Relaxed point defects in BaHfSeS2 (Pnma)

Each is one defect in a periodic cell, named by the atoms that it adds and removes. Nearby atoms may have rearranged, and its site needn't be the most stable one. Unless it was free, the lattice is the bulk crystal's, which may come from another functional.

Hf in place of one Se atom (Ba12Hf13S24Se11, charge +2), loosely relaxed in r2SCAN:
60
Lattice="7.0055 0 -6.974 0 -10.5121 0 -7.0055 0 -13.948" pbc="T T T"
Se 0.183 -7.891 -17.796
Hf -0.075 -10.472 -17.411
Ba -3.368 -7.9 -17.4
Hf -0.089 -5.297 -17.401
Se -0.296 -2.63 -17.08
S 1.998 -10.443 -15.947
S 1.985 -5.317 -15.933
S -1.589 -9.731 -15.237
S -1.589 -6.104 -15.237
Ba 0.897 -7.906 -14.401
Se -3.171 -2.64 -14.187
Ba -6.727 -7.899 -14.129
Hf -3.699 -5.215 -13.924
Ba 0.135 -2.624 -13.909
Hf -3.699 -0.065 -13.933
Hf -2.083 -7.907 -13.428
S -5.682 -5.003 -12.461
S 1.498 -5.04 -12.528
S 1.511 -0.195 -12.526
S -5.659 -0.352 -12.446
S -2.255 -10.15 -11.937
S -2.219 -5.565 -11.943
Se 0.017 -7.863 -11.191
Ba -3.784 -2.638 -10.683
Ba 3.228 -2.607 -10.565
Hf -0.017 -10.45 -10.538
Hf -0.034 -5.288 -10.512
Se -0.333 -2.608 -10.499
Ba 3.672 -7.89 -10.292
Ba -3.303 -7.85 -9.976
S 1.939 -10.337 -9.023
S 1.968 -5.421 -9.044
S -1.449 -10.247 -8.508
S -1.44 -5.482 -8.477
S 5.49 -10.309 -8.386
S 5.519 -5.463 -8.348
Se -3.356 -2.624 -7.383
Se 3.388 -2.623 -7.273
Ba 0.216 -7.885 -7.043
Ba -0.079 -2.607 -7.009
Hf -3.411 -0.071 -6.963
Hf 3.445 -10.5 -6.93
Hf 3.429 -5.265 -6.932
Hf -3.437 -5.192 -6.92
Ba 6.601 -2.651 -6.794
Se 3.487 -7.882 -6.745
Se -3.141 -7.872 -6.612
S 1.385 -5.038 -5.512
S 1.409 -0.208 -5.484
S -2.092 -4.995 -4.877
S -2.071 -0.247 -4.912
S 4.869 -0.168 -4.863
S 4.855 -5.097 -4.848
Se -0.038 -7.876 -3.766
Ba 3.194 -2.631 -3.616
Hf -0.082 -5.243 -3.438
Hf -0.076 -0.016 -3.445
Se -0.06 -2.631 -3.091
S 1.991 -10.24 -2.01
S 2.021 -5.522 -2.03

Hf in place of one Se atom (Ba12Hf13S24Se11, charge +4), loosely relaxed in r2SCAN:
60
Lattice="7.0055 0 -6.974 0 -10.5121 0 -7.0055 0 -13.948" pbc="T T T"
S -2.14 -5.123 -18.785
Se 0.17 -7.866 -17.766
Hf 0.031 -5.263 -17.552
Hf -0.101 -10.454 -17.387
Ba -3.422 -7.878 -17.432
Se -0.288 -2.62 -17.136
S 1.964 -5.302 -15.967
S 1.949 -10.458 -15.897
S -1.564 -9.745 -15.166
S -1.74 -6.247 -15.158
Ba 0.937 -7.828 -14.378
Se -3.097 -2.586 -14.167
Hf -3.635 -5.027 -14.029
Ba 0.244 -2.563 -13.961
Hf -3.751 -0.014 -13.92
Hf -1.982 -8.002 -13.282
S 1.461 -5.081 -12.576
S -5.663 -4.918 -12.569
S -5.672 -0.256 -12.451
S 1.529 -0.156 -12.485
S -2.435 -5.823 -11.987
S -2.24 -10.213 -11.91
Se -0.021 -7.909 -11.154
Se -0.355 -2.668 -10.561
Ba -3.784 -2.566 -10.631
Hf 0.034 -5.326 -10.487
Ba 3.269 -2.626 -10.545
Hf -0.013 -0.023 -10.492
Ba 3.668 -7.93 -10.301
Ba -3.312 -7.957 -9.913
S 1.962 -5.457 -9.056
S 1.945 -10.363 -9.009
S -1.451 -10.304 -8.484
S -1.484 -5.482 -8.541
S 5.498 -10.337 -8.382
S 5.51 -5.385 -8.373
Se -3.356 -2.624 -7.354
Se 3.363 -2.626 -7.236
Ba 0.222 -7.883 -7.034
Ba -0.081 -2.608 -6.961
Hf 3.438 -10.498 -6.934
Hf 3.47 -5.26 -6.907
Hf -3.413 -5.18 -6.92
Ba 6.594 -2.57 -6.873
Hf -3.415 -0.066 -6.908
Se 3.525 -7.877 -6.792
Se -3.11 -7.877 -6.609
S 1.398 -5.089 -5.522
S 1.418 -0.152 -5.481
S -2.089 -5.007 -4.897
S -2.072 -0.244 -4.889
S 4.867 -0.12 -4.845
Se -0.036 -7.869 -3.72
Ba 3.211 -2.611 -3.671
Hf -0.072 -5.233 -3.456
Hf -0.072 -0.003 -3.455
Se -0.045 -2.619 -3.17
S 2.013 -10.275 -2.007
S 2.022 -5.452 -2.033
Ba 0.127 -7.876 -0.171

Hf in place of one Se atom (Ba12Hf13S24Se11, charge +6), loosely relaxed in r2SCAN:
60
Lattice="7.0055 0 -6.974 0 -10.5121 0 -7.0055 0 -13.948" pbc="T T T"
S -2.118 -5.173 -18.772
S -2.088 -0.088 -18.809
Se 0.242 -7.885 -17.786
Hf 0.087 -5.239 -17.606
Hf 0.081 -0.009 -17.581
Ba -3.343 -7.906 -17.436
Se -0.282 -2.623 -17.185
S 1.937 -5.246 -15.95
S -4.977 -10.236 -15.93
S 1.937 -0.01 -15.928
S -1.649 -9.608 -14.994
S -1.709 -6.263 -15.009
Ba 0.95 -7.872 -14.516
Se -2.908 -2.65 -14.269
Hf -3.635 -5.046 -14.076
Hf -3.615 -0.248 -14.059
Ba 0.379 -2.587 -14.029
Hf -1.847 -7.898 -12.996
S 1.439 -5.105 -12.564
S -5.647 -4.864 -12.619
S -5.604 -0.4 -12.575
S 1.495 -0.111 -12.518
S -2.584 -9.935 -11.883
S -2.643 -5.876 -11.902
Se 0.031 -7.867 -11.201
Ba -3.761 -2.637 -10.582
Se -0.364 -2.621 -10.613
Ba 3.364 -2.6 -10.489
Hf 0.08 -5.227 -10.421
Hf 0.067 -0.026 -10.443
Ba 3.676 -7.904 -10.3
Ba -3.33 -7.89 -9.733
S 1.944 -10.368 -9.014
S 1.977 -5.4 -9.04
S -1.493 -10.273 -8.557
S -1.501 -5.472 -8.555
S 5.462 -10.409 -8.427
S 5.493 -5.345 -8.384
Se -3.316 -2.622 -7.322
Se 3.313 -2.622 -7.186
Hf 3.48 -10.496 -6.891
Ba 0.18 -7.886 -6.948
Hf 3.487 -5.263 -6.88
Hf -3.441 -5.197 -6.874
Ba -0.047 -2.606 -6.89
Ba 6.547 -2.603 -6.932
Hf -3.417 -0.055 -6.899
Se 3.516 -7.88 -6.833
Se -3.136 -7.872 -6.565
S 1.412 -5.134 -5.503
S 1.45 -0.109 -5.462
S -2.078 -5.01 -4.894
S -2.027 -0.24 -4.935
Se -0.045 -7.878 -3.66
Ba 3.26 -2.62 -3.731
Hf -0.064 -5.236 -3.465
Hf -0.052 -0.001 -3.462
Se 0.029 -2.626 -3.199
S 2.025 -5.553 -2.014
Ba -0.067 -7.892 -0.192

Hf in place of one Se atom (Ba12Hf13S24Se11, charge +3, atomic moments summing to 0.7 μB), loosely relaxed in r2SCAN:
60
Lattice="7.0055 0 -6.974 0 -10.5121 0 -7.0055 0 -13.948" pbc="T T T"
Se 0.187 -7.883 -17.786
Hf -0.019 -5.288 -17.477
Hf -0.089 -10.465 -17.391
Ba -3.395 -7.887 -17.417
Se -0.29 -2.626 -17.114
S 1.977 -10.448 -15.926
S 1.972 -5.313 -15.945
S -1.58 -9.753 -15.224
S -1.64 -6.14 -15.229
Ba 0.905 -7.87 -14.351
Se -3.139 -2.63 -14.167
Ba -6.786 -7.882 -14.119
Hf -3.64 -5.156 -13.981
Ba 0.188 -2.593 -13.941
Hf -3.717 -0.046 -13.933
Hf -2.084 -7.926 -13.372
S 1.479 -5.06 -12.55
S -5.667 -4.974 -12.508
S -5.667 -0.309 -12.455
S 1.518 -0.177 -12.504
S -2.244 -10.164 -11.928
S -2.285 -5.667 -11.939
Se -0.015 -7.882 -11.153
Ba -3.789 -2.609 -10.679
Ba 3.249 -2.618 -10.556
Hf -0.016 -10.491 -10.515
Hf 0 -5.298 -10.508
Se -0.354 -2.632 -10.529
Ba 3.67 -7.905 -10.291
Ba -3.32 -7.894 -9.938
S 1.943 -10.341 -9.016
S 1.955 -5.444 -9.042
S -1.448 -10.281 -8.491
S -1.457 -5.474 -8.495
S 5.495 -10.319 -8.382
S 5.511 -5.427 -8.362
Se -3.367 -2.625 -7.375
Se 3.378 -2.624 -7.253
Ba 0.217 -7.883 -7.042
Ba -0.085 -2.609 -6.986
Hf 3.443 -10.503 -6.929
Hf 3.458 -5.267 -6.918
Hf -3.414 -5.192 -6.923
Hf -3.414 -0.068 -6.939
Se 3.503 -7.881 -6.767
Ba 6.611 -2.614 -6.841
Se -3.129 -7.877 -6.612
S 1.389 -5.063 -5.517
S 1.411 -0.18 -5.484
S -2.097 -4.998 -4.885
S -2.074 -0.252 -4.904
S 4.866 -0.141 -4.853
S 4.855 -5.111 -4.838
Se -0.043 -7.875 -3.747
Ba 3.206 -2.621 -3.632
Hf -0.068 -5.242 -3.452
Hf -0.076 -0.01 -3.451
Se -0.054 -2.627 -3.134
S 2 -10.263 -2.012
S 2.008 -5.486 -2.024

Hf in place of one Se atom (Ba12Hf13S24Se11, charge +1, atomic moments summing to 2 μB), loosely relaxed in r2SCAN:
60
Lattice="7.0055 0 -6.974 0 -10.5121 0 -7.0055 0 -13.948" pbc="T T T"
Se 0.17 -7.879 -17.81
Hf -0.043 -5.303 -17.455
Hf -0.07 -10.485 -17.402
Ba -3.338 -7.874 -17.381
Se -0.295 -2.624 -17.111
S 1.978 -10.459 -15.932
S 1.988 -5.306 -15.945
S -1.578 -9.741 -15.231
S -1.578 -6.014 -15.22
Ba 0.879 -7.873 -14.422
Se -3.197 -2.624 -14.15
Ba -6.699 -7.887 -14.112
Hf -3.63 -5.224 -13.981
Hf -3.673 -0.017 -13.951
Ba 0.13 -2.643 -13.936
Hf -2.084 -7.91 -13.332
S 1.482 -5.071 -12.545
S -5.653 -4.969 -12.486
S -5.667 -0.287 -12.468
S 1.495 -0.215 -12.517
S -2.235 -10.201 -11.905
S -2.24 -5.589 -11.914
Se -0.01 -7.885 -11.155
Ba -3.813 -2.635 -10.69
Ba 3.23 -2.617 -10.582
Hf -0.021 -10.481 -10.527
Hf -0.016 -5.291 -10.523
Se -0.351 -2.633 -10.507
Ba 3.701 -7.889 -10.283
Ba -3.362 -7.879 -9.997
S 1.949 -10.325 -9.023
S 1.965 -5.437 -9.046
S -1.441 -10.284 -8.481
S -1.436 -5.497 -8.477
S 5.509 -10.289 -8.367
S 5.522 -5.474 -8.35
Se -3.364 -2.627 -7.356
Se 3.401 -2.622 -7.285
Ba 0.2 -7.897 -7.051
Hf -3.428 -5.202 -6.955
Ba -0.096 -2.617 -7.016
Hf -3.431 -0.051 -6.958
Hf 3.45 -10.5 -6.918
Hf 3.446 -5.261 -6.925
Ba 6.622 -2.629 -6.796
Se 3.458 -7.881 -6.734
Se -3.154 -7.885 -6.604
S 1.378 -5.034 -5.524
S 1.395 -0.231 -5.494
S -2.105 -5.014 -4.872
S -2.086 -0.239 -4.889
S 4.849 -5.097 -4.848
S 4.853 -0.139 -4.85
Se -0.004 -7.88 -3.769
Ba 3.198 -2.62 -3.615
Hf -0.089 -5.244 -3.457
Hf -0.088 -0.017 -3.452
Se -0.062 -2.633 -3.091
S 2.007 -10.264 -2.028
S 2.014 -5.489 -2.038

Hf in place of one Se atom (Ba12Hf13S24Se11, charge +5, atomic moments summing to 0.6 μB), loosely relaxed in r2SCAN:
60
Lattice="7.0055 0 -6.974 0 -10.5121 0 -7.0055 0 -13.948" pbc="T T T"
S -2.137 -5.147 -18.774
Se 0.192 -7.87 -17.76
Hf 0.049 -5.246 -17.572
Ba -3.406 -7.899 -17.451
Hf -0.049 -10.467 -17.445
Se -0.287 -2.616 -17.157
S 1.949 -5.277 -15.968
S 1.929 -10.491 -15.9
S -4.993 -10.255 -15.925
S -1.603 -9.706 -15.111
S -1.746 -6.264 -15.103
Ba 0.955 -7.841 -14.426
Se -3.03 -2.616 -14.217
Hf -3.654 -5.041 -14.051
Ba 0.311 -2.559 -13.988
Hf -3.683 -0.152 -13.97
Hf -1.936 -7.944 -13.196
S 1.442 -5.093 -12.573
S -5.663 -4.897 -12.593
S -5.624 -0.29 -12.472
S 1.523 -0.131 -12.486
S -2.533 -5.859 -11.953
S -2.312 -10.124 -11.9
Se -0.062 -7.891 -11.189
Se -0.372 -2.653 -10.586
Ba -3.781 -2.583 -10.603
Hf 0.053 -5.288 -10.46
Ba 3.302 -2.609 -10.517
Hf 0.001 -0.028 -10.488
Ba 3.668 -7.927 -10.319
Ba -3.327 -7.949 -9.827
S 1.963 -5.446 -9.051
S 1.924 -10.351 -9.011
S -1.502 -5.482 -8.552
S -1.469 -10.296 -8.507
S 5.476 -10.37 -8.408
S 5.506 -5.356 -8.37
Se -3.345 -2.624 -7.343
Se 3.336 -2.621 -7.213
Ba 0.197 -7.882 -6.99
Hf 3.443 -10.495 -6.933
Hf 3.478 -5.259 -6.896
Hf -3.431 -5.193 -6.91
Ba -0.058 -2.598 -6.934
Ba 6.58 -2.56 -6.895
Hf -3.412 -0.058 -6.909
Se 3.527 -7.876 -6.823
Se -3.109 -7.876 -6.605
S 1.402 -5.106 -5.514
S 1.44 -0.124 -5.462
S -2.094 -5.006 -4.899
S -2.049 -0.248 -4.914
S 4.893 -0.102 -4.87
Se -0.045 -7.873 -3.689
Ba 3.23 -2.608 -3.706
Hf -0.08 -5.231 -3.465
Hf -0.065 -0.001 -3.459
Se -0.009 -2.619 -3.18
S 2.013 -5.508 -2.025
Ba 0.013 -7.893 -0.172

Hf in place of one Ba atom (Ba11Hf13S24Se12, charge +2), relaxed in r2SCAN:
60
Lattice="7.0055 0 -6.974 0 -10.5121 0 -7.0055 0 -13.948" pbc="T T T"
S -2.067 -5.036 -18.796
S -2.051 -0.227 -18.814
Se 0.223 -7.877 -17.916
Hf -0.06 -5.182 -17.469
Hf -0.063 -0.086 -17.454
Ba -3.278 -7.885 -17.219
Se -0.021 -2.629 -16.869
S -4.919 -10.413 -15.969
S 1.966 -10.008 -15.964
S 1.972 -5.768 -15.964
S -4.91 -5.356 -15.98
S -1.246 -9.733 -15.31
Hf 0.619 -7.873 -15.286
S -1.232 -6.001 -15.275
Se -3.31 -2.626 -14.377
Hf -3.512 -10.48 -13.892
Hf 3.449 -10.505 -13.876
Hf -3.499 -5.282 -13.897
Hf 3.461 -5.264 -13.876
Se -3.742 -7.879 -13.624
Se 2.723 -7.896 -13.565
Ba -0.168 -2.646 -13.604
S -5.505 -4.859 -12.433
S -5.499 -0.363 -12.43
S 1.53 -4.866 -12.346
S 1.541 -0.435 -12.328
S -2.001 -0.199 -11.951
S -2.016 -5.059 -11.932
Se 0.171 -7.886 -10.9
Ba -3.639 -2.617 -10.696
Ba 3.266 -2.636 -10.571
Hf -0.006 -10.47 -10.427
Ba -3.041 -7.89 -10.443
Hf -0.002 -5.295 -10.423
Ba 3.651 -7.893 -10.32
Se -0.174 -2.635 -10.018
S 2.02 -10.288 -8.934
S 2.038 -5.488 -8.948
S 5.558 -10.342 -8.406
S -1.563 -10.135 -8.421
S -1.55 -5.67 -8.401
S 5.578 -5.411 -8.38
Se -3.552 -2.635 -7.419
Se 3.494 -2.624 -7.235
Ba 0.289 -7.895 -7.053
Hf 3.492 -5.255 -6.981
Ba 6.83 -2.615 -6.998
Hf 3.49 -0.001 -6.979
Ba -0.231 -2.611 -6.804
Se 3.616 -7.883 -6.602
S 1.453 -5.041 -5.512
S 1.472 -0.211 -5.485
S -2.05 -0.039 -4.966
S -2.067 -5.221 -4.943
Se 0.097 -7.879 -3.703
Ba 3.167 -2.625 -3.678
Hf 0.021 -10.498 -3.472
Hf 0.027 -5.263 -3.474
Se -0.205 -2.628 -3.306
Ba 0.087 -7.885 -0.236

Hf in place of one Ba atom (Ba11Hf13S24Se12, charge +1, atomic moments summing to 0.6 μB), relaxed in r2SCAN:
60
Lattice="7.0055 0 -6.974 0 -10.5121 0 -7.0055 0 -13.948" pbc="T T T"
S -2.069 -5.046 -18.797
S -2.051 -0.217 -18.816
Se 0.206 -7.899 -17.966
Hf -0.048 -5.269 -17.423
Hf -0.04 -0.091 -17.44
Ba -3.256 -7.888 -17.237
Se -0.048 -2.643 -16.918
S -4.911 -10.385 -15.984
S 1.994 -10.029 -15.986
S 2.021 -5.725 -15.98
S -4.898 -5.383 -15.991
Hf 0.597 -7.833 -15.355
S -1.243 -9.746 -15.302
S -1.249 -5.997 -15.26
Se -3.316 -2.628 -14.384
Hf -3.506 -10.488 -13.897
Hf 3.416 -10.477 -13.882
Hf -3.526 -5.289 -13.881
Hf 3.44 -5.264 -13.876
Se -3.729 -7.886 -13.616
Se 2.716 -7.883 -13.565
Ba -0.172 -2.652 -13.643
S -5.505 -4.878 -12.44
S -5.497 -0.371 -12.445
S 1.528 -4.845 -12.333
S 1.519 -0.442 -12.336
S -2.013 -5.052 -11.924
S -2.011 -0.208 -11.934
Se 0.175 -7.88 -10.876
Ba -3.667 -2.63 -10.692
Ba 3.257 -2.626 -10.563
Hf -0.009 -10.464 -10.412
Ba -3.03 -7.886 -10.441
Hf -0.004 -5.279 -10.401
Ba 3.643 -7.882 -10.332
Se -0.183 -2.629 -10.007
S 2.034 -10.297 -8.946
S 2.049 -5.477 -8.944
S 5.569 -10.35 -8.397
S -1.553 -10.123 -8.399
S -1.536 -5.665 -8.383
S 5.585 -5.41 -8.378
Se -3.557 -2.629 -7.414
Se 3.489 -2.622 -7.238
Ba 0.312 -7.884 -7.071
Hf 3.512 -5.251 -6.951
Hf 3.501 -0.005 -6.964
Ba 6.81 -2.632 -6.936
Ba -0.264 -2.609 -6.783
Se 3.617 -7.886 -6.625
S 1.449 -5.033 -5.513
S 1.462 -0.209 -5.493
S -2.062 -0.068 -4.956
S -2.062 -5.184 -4.939
Se 0.072 -7.876 -3.727
Ba 3.192 -2.628 -3.678
Hf 0.012 -10.499 -3.474
Hf 0.023 -5.259 -3.473
Se -0.172 -2.626 -3.269
Ba 0.111 -7.887 -0.267
